Relaxed crystal structures

Sr3Cu4 (Cmcm), relaxed in r2SCAN:
{"group": "Cmcm", "cell": {"a": 4.395, "b": 11.135, "c": 13.849}, "sites": [["Sr", "4c", 0, 0.016, 0.25], ["Sr", "8f", 0, 0.2679, 0.6043], ["Cu", "4a", 0, 0, 0], ["Cu", "4c", 0, 0.3298, 0.25], ["Cu", "8f", 0, 0.4462, 0.0792]]}

BaCu8P4 (I4/m), relaxed in r2SCAN:
{"group": "I4/m", "cell": {"a": 10.145, "c": 3.835}, "sites": [["Ba", "2a", 0, 0, 0], ["Cu", "8h", 0.0128, 0.3664, 0], ["Cu", "8h", 0.2286, 0.6604, 0], ["P", "8h", 0.233, 0.4235, 0]]}

Nd2Mn3Cu9As7 (P-6), relaxed in r2SCAN:
{"group": "P-6", "cell": {"a": 9.888, "c": 3.972}, "sites": [["Nd", "1a", 0, 0, 0], ["Nd", "1d", "1/3", "2/3", 0.5], ["Mn", "3j", 0.4465, 0.211, 0], ["Cu", "3j", 0.0889, 0.7104, 0], ["Cu", "3k", 0.0407, 0.2849, 0.5], ["Cu", "3k", 0.504, 0.4544, 0.5], ["As", "1f", "2/3", "1/3", 0.5], ["As", "3j", 0.0812, 0.4523, 0], ["As", "3k", 0.2484, 0.2112, 0.5]]}

Cu5Sn4 (C2), relaxed in r2SCAN:
{"group": "C2", "cell": {"a": 12.688, "b": 7.319, "c": 10.162, "beta": 90.55}, "sites": [["Cu", "2a", 0, 0, 0], ["Cu", "4c", 0.0071, 0.3189, 0.8745], ["Cu", "4c", 0.0077, 0.3351, 0.6235], ["Cu", "4c", 0.1606, 0.861, 0.8746], ["Cu", "4c", 0.166, 0.8403, 0.1258], ["Cu", "4c", 0.1678, 0.8549, 0.6236], ["Cu", "4c", 0.1701, 0.1771, 0.7486], ["Cu", "4c", 0.1737, 0.8336, 0.3767], ["Sn", "2a", 0, 0.6439, 0], ["Sn", "2b", 0, 0.6706, 0.5], ["Sn", "4c", 0.0092, 0.9921, 0.2686], ["Sn", "4c", 0.1512, 0.4986, 0.2491], ["Sn", "4c", 0.1643, 0.5339, 0.7513], ["Sn", "4c", 0.1684, 0.1766, 0.4802], ["Sn", "4c", 0.1787, 0.1854, 0.0184]]}

Cu5Sn4 (C2), relaxed in MS2:
{"group": "C2", "cell": {"a": 12.701, "b": 7.328, "c": 10.135, "beta": 90.41}, "sites": [["Cu", "2a", 0, 0, 0], ["Cu", "4c", 0.0079, 0.315, 0.8745], ["Cu", "4c", 0.0089, 0.3322, 0.6236], ["Cu", "4c", 0.1598, 0.8637, 0.8745], ["Cu", "4c", 0.1664, 0.8401, 0.1257], ["Cu", "4c", 0.1682, 0.8574, 0.6237], ["Cu", "4c", 0.1698, 0.1765, 0.7492], ["Cu", "4c", 0.1753, 0.8327, 0.3765], ["Sn", "2a", 0, 0.6427, 0], ["Sn", "2b", 0, 0.6693, 0.5], ["Sn", "4c", 0.0098, 0.9897, 0.2686], ["Sn", "4c", 0.1504, 0.4986, 0.2495], ["Sn", "4c", 0.1634, 0.5345, 0.7508], ["Sn", "4c", 0.1686, 0.1764, 0.4803], ["Sn", "4c", 0.1793, 0.186, 0.0189]]}

PrCuCd (P-62m), relaxed in r2SCAN:
{"group": "P-62m", "cell": {"a": 7.597, "c": 4.066}, "sites": [["Pr", "3f", 0.4144, 0, 0], ["Cu", "1a", 0, 0, 0], ["Cu", "2d", "1/3", "2/3", 0.5], ["Cd", "3g", 0.7576, 0, 0.5]]}

CaCuSn (F-43m), relaxed in r2SCAN:
{"group": "F-43m", "cell": {"a": 6.556}, "sites": [["Ca", "4a", 0, 0, 0], ["Cu", "4c", 0.25, 0.25, 0.25], ["Sn", "4b", 0.5, 0.5, 0.5]]}
